Relaxed crystal structures

Ag2Cd3Cl8 (C2/m), relaxed in r2SCAN+rVV10:
{"group": "C2/m", "cell": {"a": 12.588, "b": 7.905, "c": 6.826, "beta": 112.28}, "sites": [["Ag", "4i", 0.3727, 0, 0.9148], ["Cd", "2a", 0, 0, 0], ["Cd", "4h", 0, 0.2515, 0.5], ["Cl", "4i", 0.1251, 0, 0.7531], ["Cl", "4i", 0.3709, 0, 0.2818], ["Cl", "8j", 0.1214, 0.2263, 0.2675]]}

Li2Cd3Cl8 (C2/m), relaxed in r2SCAN+rVV10:
{"group": "C2/m", "cell": {"a": 12.704, "b": 7.698, "c": 6.593, "beta": 110.68}, "sites": [["Li", "4i", 0.33, 0, 0.8753], ["Cd", "2a", 0, 0, 0], ["Cd", "4h", 0, 0.2624, 0.5], ["Cl", "4i", 0.1235, 0, 0.745], ["Cl", "4i", 0.3719, 0, 0.2544], ["Cl", "8j", 0.1214, 0.2393, 0.2569]]}

PbCd2Cl6 (P-31m), relaxed in r2SCAN:
{"group": "P-31m", "cell": {"a": 6.753, "c": 6.258}, "sites": [["Pb", "1a", 0, 0, 0], ["Cd", "2d", "1/3", "2/3", 0.5], ["Cl", "6k", 0.3562, 0, 0.2629]]}

RbCd2Cl5 (Cmcm), relaxed in r2SCAN+rVV10:
{"group": "Cmcm", "cell": {"a": 3.875, "b": 13.32, "c": 16.163}, "sites": [["Rb", "4c", 0, 0.5505, 0.25], ["Cd", "8f", 0, 0.3078, 0.0956], ["Cl", "4c", 0, 0.249, 0.25], ["Cl", "8f", 0, 0.9356, 0.1152], ["Cl", "8f", 0, 0.6723, 0.0677]]}

Ag2Cd3Cl8 (R-3m), relaxed in r2SCAN+rVV10:
{"group": "R-3m", "cell": {"a": 7.529, "c": 19.444}, "sites": [["Ag", "6c", 0, 0, 0.3396], ["Cd", "9d", 0.5, 0, 0.5], ["Cl", "6c", 0, 0, 0.0907], ["Cl", "18h", 0.1619, 0.8381, 0.2446]]}

Cu2Cd3Cl8 (C2/m), relaxed in r2SCAN+rVV10:
{"group": "C2/m", "cell": {"a": 12.489, "b": 7.635, "c": 6.601, "beta": 110.71}, "sites": [["Cu", "4i", 0.3862, 0, 0.923], ["Cd", "2a", 0, 0, 0], ["Cd", "4h", 0, 0.2542, 0.5], ["Cl", "4i", 0.1248, 0, 0.7487], ["Cl", "4i", 0.3726, 0, 0.2542], ["Cl", "8j", 0.1252, 0.245, 0.2539]]}
